Relaxed structures: Pnnm FeSe2(010) on P21/c La2SiO5(100)

6 cells of FeSe2(010) on 2 of La2SiO5(100), with [001] along [001]; the film is strained by +4.8% and −1.8% in the plane and −0.5% along its normal. The learned potential PET-MAD placed the film on the substrate, for up to three pairs of terminations. DFT then relaxed up to 6 Å on each side of the interface, with the rest of the substrate held and the rest of the film rigid, and the same atoms of each slab alone.

The interface (48 Fe, 48 La, 120 O, 96 Se and 24 Si atoms), relaxed in r2SCAN+rVV10:
336
Lattice="7.0117 0 0 0 15.003 0 0 0 64" pbc="T T F"
O 6.694 1.685 7.816
O 3.188 2.057 7.806
O 5.381 4.184 7.765
La 3.077 4.416 7.784
La 6.583 6.833 7.782
O 1.875 7.061 7.763
O 6.694 9.187 7.816
O 3.188 9.559 7.806
O 5.381 11.686 7.765
La 3.077 11.918 7.784
La 6.583 14.335 7.782
O 1.875 14.562 7.763
Si 2.995 0.573 8.395
Si 6.502 3.172 8.4
O 0.812 4.177 8.432
O 4.316 7.069 8.432
Si 2.995 8.075 8.395
Si 6.502 10.673 8.4
O 0.812 11.678 8.432
O 4.316 14.571 8.432
O 2.751 0.82 10.038
O 6.256 2.931 10.043
O 3.131 4.634 10.035
O 6.638 6.611 10.034
O 2.751 8.322 10.038
O 6.256 10.433 10.043
O 3.131 12.136 10.035
O 6.638 14.112 10.034
La 0.793 4.695 10.918
La 4.298 6.557 10.917
La 0.793 12.196 10.918
La 4.298 14.059 10.917
La 0.518 1.007 11.161
La 4.025 2.742 11.165
La 0.518 8.509 11.161
La 4.025 10.243 11.165
O 5.261 0.927 12.046
O 1.755 2.817 12.048
O 5.261 8.428 12.046
O 1.755 10.319 12.048
O 5.526 4.762 12.116
O 2.02 6.491 12.115
O 5.526 12.263 12.116
O 2.02 13.992 12.115
O 0.614 0.531 13.628
O 4.12 3.22 13.628
O 0.614 8.032 13.628
O 4.12 10.722 13.628
Si 5.333 4.335 13.679
Si 1.827 6.917 13.679
Si 5.333 11.837 13.679
Si 1.827 14.418 13.679
O 3.093 0.281 14.257
O 6.598 3.47 14.257
O 3.093 7.782 14.257
O 6.598 10.972 14.257
La 5.428 1.155 14.474
La 1.922 2.596 14.474
La 5.428 8.656 14.474
La 1.922 10.098 14.474
O 1.589 5.646 14.634
O 5.095 5.607 14.634
O 1.589 13.147 14.634
O 5.095 13.108 14.634
O 0.286 1.856 16.265
O 3.792 1.895 16.265
O 0.286 9.357 16.265
O 3.792 9.396 16.265
La 6.964 4.905 16.424
La 3.458 6.347 16.424
La 6.964 12.407 16.424
La 3.458 13.848 16.424
O 2.288 4.032 16.642
O 5.793 7.221 16.642
O 2.288 11.533 16.642
O 5.793 14.722 16.642
Si 0.047 0.585 17.22
Si 3.553 3.166 17.22
Si 0.047 8.086 17.22
Si 3.553 10.668 17.22
O 4.766 4.281 17.271
O 1.26 6.971 17.271
O 4.766 11.783 17.271
O 1.26 14.472 17.271
O 6.862 0.994 18.797
O 3.356 2.757 18.797
O 6.862 8.495 18.797
O 3.356 10.259 18.797
O 0.116 4.699 18.852
O 3.622 6.553 18.852
O 0.116 12.201 18.852
O 3.622 14.055 18.852
La 4.862 4.686 19.745
La 1.357 6.566 19.745
La 4.862 12.187 19.745
La 1.357 14.068 19.745
La 4.567 0.935 19.948
La 1.062 2.816 19.948
La 4.567 8.437 19.948
La 1.062 10.317 19.948
O 2.303 0.948 20.84
O 5.808 2.802 20.84
O 2.303 8.45 20.84
O 5.808 10.304 20.84
O 2.568 4.744 20.896
O 6.074 6.508 20.896
O 2.568 12.246 20.896
O 6.074 14.009 20.896
O 4.664 0.531 22.422
O 1.158 3.22 22.422
O 4.664 8.032 22.422
O 1.158 10.722 22.422
Si 2.371 4.335 22.473
Si 5.877 6.917 22.473
Si 2.371 11.837 22.473
Si 5.877 14.418 22.473
O 0.131 0.281 23.051
O 3.637 3.47 23.051
O 0.131 7.782 23.051
O 3.637 10.972 23.051
La 2.466 1.155 23.268
La 5.972 2.596 23.268
La 2.466 8.656 23.268
La 5.972 10.098 23.268
O 2.132 5.607 23.428
O 5.638 5.646 23.428
O 2.132 13.108 23.428
O 5.638 13.147 23.428
O 0.83 1.895 25.058
O 4.335 1.856 25.058
O 0.83 9.396 25.058
O 4.335 9.357 25.058
La 4.002 4.905 25.218
La 0.496 6.347 25.218
La 4.002 12.407 25.218
La 0.496 13.848 25.218
O 6.337 4.032 25.436
O 2.831 7.221 25.436
O 6.337 11.533 25.436
O 2.831 14.722 25.436
Si 4.097 0.585 26.014
Si 0.591 3.166 26.014
Si 4.097 8.086 26.014
Si 0.591 10.668 26.014
O 1.804 4.281 26.065
O 5.31 6.971 26.065
O 1.804 11.783 26.065
O 5.31 14.472 26.065
O 3.903 0.997 27.592
O 0.402 2.74 27.585
O 0.677 6.592 27.65
O 3.908 8.519 27.586
O 0.391 10.274 27.596
O 4.177 4.685 27.651
O 4.167 12.197 27.654
O 0.653 14.086 27.651
La 1.902 4.75 28.51
La 5.409 6.525 28.532
La 1.875 12.249 28.521
La 5.382 14.046 28.526
La 1.622 0.935 28.808
La 5.139 2.824 28.786
La 1.637 8.45 28.785
La 5.127 10.354 28.804
O 2.808 2.864 29.634
O 6.685 4.621 29.638
O 6.312 8.439 29.612
O 6.33 0.911 29.668
O 3.188 6.641 29.699
O 2.816 10.38 29.654
O 3.123 14.076 29.705
O 6.655 12.248 29.766
O 5.127 3.367 31.245
O 1.603 7.936 31.241
O 1.628 0.443 31.291
Si 6.429 4.399 31.278
Si 2.939 6.948 31.326
O 5.112 10.872 31.285
Si 2.932 14.417 31.336
Si 6.444 11.864 31.381
O 4.113 0.42 31.834
O 0.544 10.751 31.849
La 2.871 3.108 31.906
O 0.556 3.421 31.927
O 6.213 5.886 31.858
O 4.016 8.053 31.912
La 6.37 8.258 31.882
La 2.869 10.552 31.938
La 6.385 0.736 31.958
O 2.807 5.509 32.037
O 2.766 13.004 32.102
O 6.343 13.253 32.221
Se 1.284 1.924 34.633
Se 4.803 2.056 34.613
Se 1.274 7.118 34.608
Se 1.309 11.912 34.626
Se 4.781 11.876 34.581
Se 4.792 7.003 34.663
Fe 3.048 13.225 35.433
Fe 6.543 13.214 35.4
Fe 3.032 3.272 35.522
Fe 6.565 3.27 35.505
Fe 3.049 8.249 35.501
Fe 6.525 8.239 35.518
Se 1.289 14.745 36.036
Se 4.798 14.742 36.002
Se 1.299 4.742 36.083
Se 4.796 4.755 36.105
Se 1.281 9.814 36.089
Se 4.787 9.812 36.089
Se 3.04 2.237 37.509
Se 6.544 2.251 37.504
Se 3.037 7.265 37.512
Se 6.541 7.251 37.514
Se 3.041 12.276 37.491
Se 6.545 12.278 37.482
Fe 1.283 0.832 38.224
Fe 4.795 0.834 38.214
Fe 1.288 5.833 38.231
Fe 4.789 5.83 38.246
Fe 1.285 10.859 38.241
Fe 4.792 10.859 38.237
Se 3.037 4.4 38.988
Se 6.546 4.402 38.988
Se 3.037 9.426 38.99
Se 6.545 9.424 38.989
Se 3.041 14.4 38.968
Se 6.543 14.4 38.967
Se 1.285 1.901 40.355
Se 4.791 1.901 40.355
Se 1.285 6.902 40.355
Se 4.791 6.902 40.355
Se 1.285 11.903 40.355
Se 4.791 11.903 40.355
Fe 3.037 3.342 41.094
Fe 6.543 3.342 41.094
Fe 3.037 8.343 41.094
Fe 6.543 8.343 41.094
Fe 3.037 13.344 41.094
Fe 6.543 13.344 41.094
Se 1.283 4.787 41.835
Se 4.789 4.787 41.835
Se 1.283 9.788 41.835
Se 4.789 9.788 41.835
Se 1.283 14.789 41.835
Se 4.789 14.789 41.835
Se 3.034 2.282 43.209
Se 6.54 2.282 43.209
Se 3.034 7.283 43.209
Se 6.54 7.283 43.209
Se 3.034 12.284 43.209
Se 6.54 12.284 43.209
Fe 1.282 0.842 43.954
Fe 4.788 0.842 43.954
Fe 1.282 5.843 43.954
Fe 4.788 5.843 43.954
Fe 1.282 10.844 43.954
Fe 4.788 10.844 43.954
Se 3.036 4.399 44.694
Se 6.542 4.399 44.694
Se 3.036 9.4 44.694
Se 6.542 9.4 44.694
Se 3.036 14.401 44.694
Se 6.542 14.401 44.694
Se 1.285 1.901 46.072
Se 4.791 1.901 46.072
Se 1.285 6.902 46.072
Se 4.791 6.902 46.072
Se 1.285 11.903 46.072
Se 4.791 11.903 46.072
Fe 3.037 3.342 46.81
Fe 6.543 3.342 46.81
Fe 3.037 8.343 46.81
Fe 6.543 8.343 46.81
Fe 3.037 13.344 46.81
Fe 6.543 13.344 46.81
Se 1.283 4.787 47.551
Se 4.789 4.787 47.551
Se 1.283 9.788 47.551
Se 4.789 9.788 47.551
Se 1.283 14.789 47.551
Se 4.789 14.789 47.551
Se 3.034 2.282 48.925
Se 6.54 2.282 48.925
Se 3.034 7.283 48.925
Se 6.54 7.283 48.925
Se 3.034 12.284 48.925
Se 6.54 12.284 48.925
Fe 1.282 0.842 49.67
Fe 4.788 0.842 49.67
Fe 1.282 5.843 49.67
Fe 4.788 5.843 49.67
Fe 1.282 10.844 49.67
Fe 4.788 10.844 49.67
Se 3.036 4.399 50.41
Se 6.542 4.399 50.41
Se 3.036 9.4 50.41
Se 6.542 9.4 50.41
Se 3.036 14.401 50.41
Se 6.542 14.401 50.41
Se 1.277 1.903 51.781
Se 4.783 1.903 51.781
Se 1.277 6.904 51.781
Se 4.783 6.904 51.781
Se 1.277 11.905 51.781
Se 4.783 11.905 51.781
Fe 3.029 3.343 52.523
Fe 6.535 3.343 52.523
Fe 3.029 8.344 52.523
Fe 6.535 8.344 52.523
Fe 3.029 13.345 52.523
Fe 6.535 13.345 52.523
Se 1.275 4.758 53.258
Se 4.781 4.758 53.258
Se 1.275 9.759 53.258
Se 4.781 9.759 53.258
Se 1.275 14.76 53.258
Se 4.781 14.76 53.258
Se 3.032 2.288 54.705
Se 6.538 2.288 54.705
Se 3.032 7.289 54.705
Se 6.538 7.289 54.705
Se 3.032 12.29 54.705
Se 6.538 12.29 54.705
Fe 1.281 0.735 55.254
Fe 4.787 0.735 55.254
Fe 1.281 5.736 55.254
Fe 4.787 5.736 55.254
Fe 1.281 10.737 55.254
Fe 4.787 10.737 55.254
Se 3.03 4.48 56.151
Se 6.536 4.48 56.151
Se 3.03 9.481 56.151
Se 6.536 9.481 56.151
Se 3.03 14.482 56.151
Se 6.536 14.482 56.151

The strained slab of Pnnm FeSe2(010) alone (48 Fe and 96 Se atoms), relaxed in r2SCAN+rVV10:
144
Lattice="7.0117 0 0 0 15.003 0 0 0 34.56" pbc="T T F"
Se 1.259 2.2 6.508
Se 4.766 2.199 6.507
Se 1.26 7.2 6.508
Se 4.766 7.201 6.508
Se 1.259 12.202 6.507
Se 4.766 12.201 6.507
Fe 3.013 3.44 7.387
Fe 6.518 3.441 7.386
Fe 3.013 8.441 7.387
Fe 6.519 8.442 7.386
Fe 3.012 13.442 7.387
Fe 6.518 13.443 7.386
Se 1.26 4.972 7.964
Se 4.765 4.972 7.964
Se 1.26 9.973 7.964
Se 4.765 9.973 7.964
Se 1.26 14.974 7.964
Se 4.765 14.974 7.964
Se 3.012 2.452 9.397
Se 6.518 2.452 9.397
Se 3.012 7.453 9.398
Se 6.518 7.453 9.397
Se 3.012 12.454 9.397
Se 6.518 12.454 9.397
Fe 1.259 1.034 10.127
Fe 4.765 1.034 10.127
Fe 1.259 6.035 10.127
Fe 4.765 6.035 10.127
Fe 1.259 11.036 10.127
Fe 4.765 11.036 10.127
Se 3.012 4.599 10.876
Se 6.518 4.599 10.876
Se 3.012 9.6 10.876
Se 6.518 9.6 10.876
Se 3.012 14.601 10.876
Se 6.518 14.601 10.876
Se 1.26 2.09 12.25
Se 4.766 2.09 12.25
Se 1.26 7.091 12.25
Se 4.766 7.091 12.25
Se 1.26 12.092 12.25
Se 4.766 12.092 12.25
Fe 3.012 3.53 12.989
Fe 6.518 3.53 12.989
Fe 3.012 8.531 12.989
Fe 6.518 8.531 12.989
Fe 3.012 13.533 12.989
Fe 6.518 13.533 12.989
Se 1.258 4.976 13.729
Se 4.764 4.976 13.729
Se 1.258 9.976 13.729
Se 4.764 9.976 13.729
Se 1.258 14.978 13.729
Se 4.764 14.978 13.729
Se 3.009 2.471 15.103
Se 6.515 2.471 15.103
Se 3.009 7.472 15.103
Se 6.515 7.472 15.103
Se 3.009 12.473 15.103
Se 6.515 12.473 15.103
Fe 1.257 1.03 15.848
Fe 4.763 1.03 15.848
Fe 1.257 6.031 15.848
Fe 4.763 6.031 15.848
Fe 1.257 11.032 15.848
Fe 4.763 11.032 15.848
Se 3.011 4.588 16.588
Se 6.517 4.588 16.588
Se 3.011 9.589 16.588
Se 6.517 9.589 16.588
Se 3.011 14.59 16.588
Se 6.517 14.59 16.588
Se 1.26 2.09 17.966
Se 4.766 2.09 17.966
Se 1.26 7.091 17.966
Se 4.766 7.091 17.966
Se 1.26 12.092 17.966
Se 4.766 12.092 17.966
Fe 3.012 3.53 18.705
Fe 6.518 3.53 18.705
Fe 3.012 8.531 18.705
Fe 6.518 8.531 18.705
Fe 3.012 13.533 18.705
Fe 6.518 13.533 18.705
Se 1.258 4.976 19.446
Se 4.764 4.976 19.446
Se 1.258 9.976 19.446
Se 4.764 9.976 19.446
Se 1.258 14.978 19.446
Se 4.764 14.978 19.446
Se 3.009 2.471 20.82
Se 6.515 2.471 20.82
Se 3.009 7.472 20.82
Se 6.515 7.472 20.82
Se 3.009 12.473 20.82
Se 6.515 12.473 20.82
Fe 1.257 1.03 21.565
Fe 4.763 1.03 21.565
Fe 1.257 6.031 21.565
Fe 4.763 6.031 21.565
Fe 1.257 11.032 21.565
Fe 4.763 11.032 21.565
Se 3.011 4.588 22.304
Se 6.517 4.588 22.304
Se 3.011 9.589 22.304
Se 6.517 9.589 22.304
Se 3.011 14.59 22.304
Se 6.517 14.59 22.304
Se 1.252 2.092 23.676
Se 4.758 2.092 23.676
Se 1.252 7.093 23.676
Se 4.758 7.093 23.676
Se 1.252 12.094 23.676
Se 4.758 12.094 23.676
Fe 3.004 3.532 24.417
Fe 6.51 3.532 24.417
Fe 3.004 8.533 24.417
Fe 6.51 8.533 24.417
Fe 3.004 13.534 24.417
Fe 6.51 13.534 24.417
Se 1.25 4.947 25.152
Se 4.756 4.947 25.152
Se 1.25 9.948 25.152
Se 4.756 9.948 25.152
Se 1.25 14.949 25.152
Se 4.756 14.949 25.152
Se 3.007 2.477 26.599
Se 6.513 2.477 26.599
Se 3.007 7.478 26.599
Se 6.513 7.478 26.599
Se 3.007 12.479 26.599
Se 6.513 12.479 26.599
Fe 1.256 0.924 27.149
Fe 4.762 0.924 27.149
Fe 1.256 5.925 27.149
Fe 4.762 5.925 27.149
Fe 1.256 10.926 27.149
Fe 4.762 10.926 27.149
Se 3.005 4.669 28.046
Se 6.511 4.669 28.046
Se 3.005 9.67 28.046
Se 6.511 9.67 28.046
Se 3.005 14.671 28.046
Se 6.511 14.671 28.046
